Relaxed structures: Pt2S3

One point defect at a time was put into Pt2S3: S vacancy (site 3 of 3); Pt vacancy (3-fold site). The perfect cell has 40 atoms. Its lattice was held, and the atoms relaxed.

Pt2S3 (R-3m), relaxed in r2SCAN+rVV10:
{"group": "R-3m", "cell": {"a": 3.574, "c": 48.727}, "sites": [["Pt", "6c", 0, 0, 0.0514], ["Pt", "6c", 0, 0, 0.149], ["S", "6c", 0, 0, 0.257], ["S", "6c", 0, 0, 0.3599], ["S", "6c", 0, 0, 0.4611]]}

Pt2S3 (R-3m), relaxed in rVV10:
{"group": "R-3m", "cell": {"a": 3.641, "c": 49.011}, "sites": [["Pt", "6c", 0, 0, 0.0506], ["Pt", "6c", 0, 0, 0.1486], ["S", "6c", 0, 0, 0.2574], ["S", "6c", 0, 0, 0.3589], ["S", "6c", 0, 0, 0.4604]]}

A neutral S vacancy (site 3 of 3) in Pt2S3 (R-3m), 40-atom cell, relaxed in r2SCAN+rVV10:
{"group": "R3m", "cell": {"a": 7.148, "c": 48.727}, "sites": [["Pt", "3a", 0, 0, 0.3507], ["Pt", "3a", 0, 0, 0.4486], ["Pt", "3a", 0, 0, 0.5522], ["Pt", "3a", 0, 0, 0.6458], ["Pt", "9b", 0.0001, 0.5, 0.4491], ["Pt", "9b", 0.0006, 0.5003, 0.5515], ["Pt", "9b", 0.0085, 0.5043, 0.3502], ["Pt", "9b", 0.1692, 0.3383, 0.9829], ["S", "3a", 0, 0, 0.0316], ["S", "3a", 0, 0, 0.1406], ["S", "3a", 0, 0, 0.2432], ["S", "3a", 0, 0, 0.7575], ["S", "3a", 0, 0, 0.86], ["S", "9b", 0.0018, 0.5009, 0.1405], ["S", "9b", 0.0023, 0.5011, 0.7573], ["S", "9b", 0.0057, 0.5029, 0.0405], ["S", "9b", 0.0063, 0.5032, 0.9608], ["S", "9b", 0.1678, 0.3355, 0.1936], ["S", "9b", 0.1687, 0.3374, 0.5768]]}

A neutral S vacancy (site 3 of 3) in Pt2S3 (R-3m), 40-atom cell, relaxed in rVV10:
{"group": "R3m", "cell": {"a": 7.282, "c": 49.011}, "sites": [["Pt", "3a", 0, 0, 0.3511], ["Pt", "3a", 0, 0, 0.4492], ["Pt", "3a", 0, 0, 0.5514], ["Pt", "3a", 0, 0, 0.6458], ["Pt", "9b", 0.0001, 0.5001, 0.4496], ["Pt", "9b", 0.0006, 0.5003, 0.5508], ["Pt", "9b", 0.0051, 0.5026, 0.3507], ["Pt", "9b", 0.1687, 0.3374, 0.9824], ["S", "3a", 0, 0, 0.0343], ["S", "3a", 0, 0, 0.1413], ["S", "3a", 0, 0, 0.2427], ["S", "3a", 0, 0, 0.7577], ["S", "3a", 0, 0, 0.8591], ["S", "9b", 0.0013, 0.5007, 0.7575], ["S", "9b", 0.0013, 0.5007, 0.1412], ["S", "9b", 0.0052, 0.5026, 0.0409], ["S", "9b", 0.0056, 0.5028, 0.9602], ["S", "9b", 0.1675, 0.3351, 0.1927], ["S", "9b", 0.1684, 0.3368, 0.5764]]}

A neutral Pt vacancy (3-fold site) in Pt2S3 (R-3m), 40-atom cell, relaxed in r2SCAN+rVV10:
{"group": "R3m", "cell": {"a": 7.148, "c": 48.727}, "sites": [["Pt", "3a", 0, 0, 0.0523], ["Pt", "3a", 0, 0, 0.8508], ["Pt", "3a", 0, 0, 0.9477], ["Pt", "9b", 0.0162, 0.5081, 0.8498], ["Pt", "9b", 0.1667, 0.3334, 0.2813], ["Pt", "9b", 0.1668, 0.3336, 0.3858], ["Pt", "9b", 0.1707, 0.3413, 0.4819], ["S", "3a", 0, 0, 0.2564], ["S", "3a", 0, 0, 0.3609], ["S", "3a", 0, 0, 0.46], ["S", "3a", 0, 0, 0.5336], ["S", "3a", 0, 0, 0.6396], ["S", "3a", 0, 0, 0.7443], ["S", "9b", 0.0005, 0.5003, 0.7441], ["S", "9b", 0.0005, 0.5003, 0.3609], ["S", "9b", 0.0008, 0.5004, 0.6395], ["S", "9b", 0.0016, 0.5008, 0.2563], ["S", "9b", 0.1674, 0.3348, 0.8736], ["S", "9b", 0.1846, 0.3692, 0.8014]]}

A neutral Pt vacancy (3-fold site) in Pt2S3 (R-3m), 40-atom cell, relaxed in rVV10:
{"group": "R3m", "cell": {"a": 7.282, "c": 49.011}, "sites": [["Pt", "3a", 0, 0, 0.0516], ["Pt", "3a", 0, 0, 0.8509], ["Pt", "3a", 0, 0, 0.9488], ["Pt", "9b", 0.0144, 0.5072, 0.8502], ["Pt", "9b", 0.1667, 0.3333, 0.2824], ["Pt", "9b", 0.1668, 0.3337, 0.385], ["Pt", "9b", 0.1704, 0.3408, 0.4812], ["S", "3a", 0, 0, 0.2572], ["S", "3a", 0, 0, 0.3599], ["S", "3a", 0, 0, 0.4592], ["S", "3a", 0, 0, 0.5345], ["S", "3a", 0, 0, 0.6409], ["S", "3a", 0, 0, 0.7438], ["S", "9b", 0.0003, 0.5001, 0.3599], ["S", "9b", 0.0004, 0.5002, 0.7437], ["S", "9b", 0.0007, 0.5003, 0.6408], ["S", "9b", 0.0014, 0.5007, 0.257], ["S", "9b", 0.1672, 0.3345, 0.874], ["S", "9b", 0.1828, 0.3655, 0.7998]]}
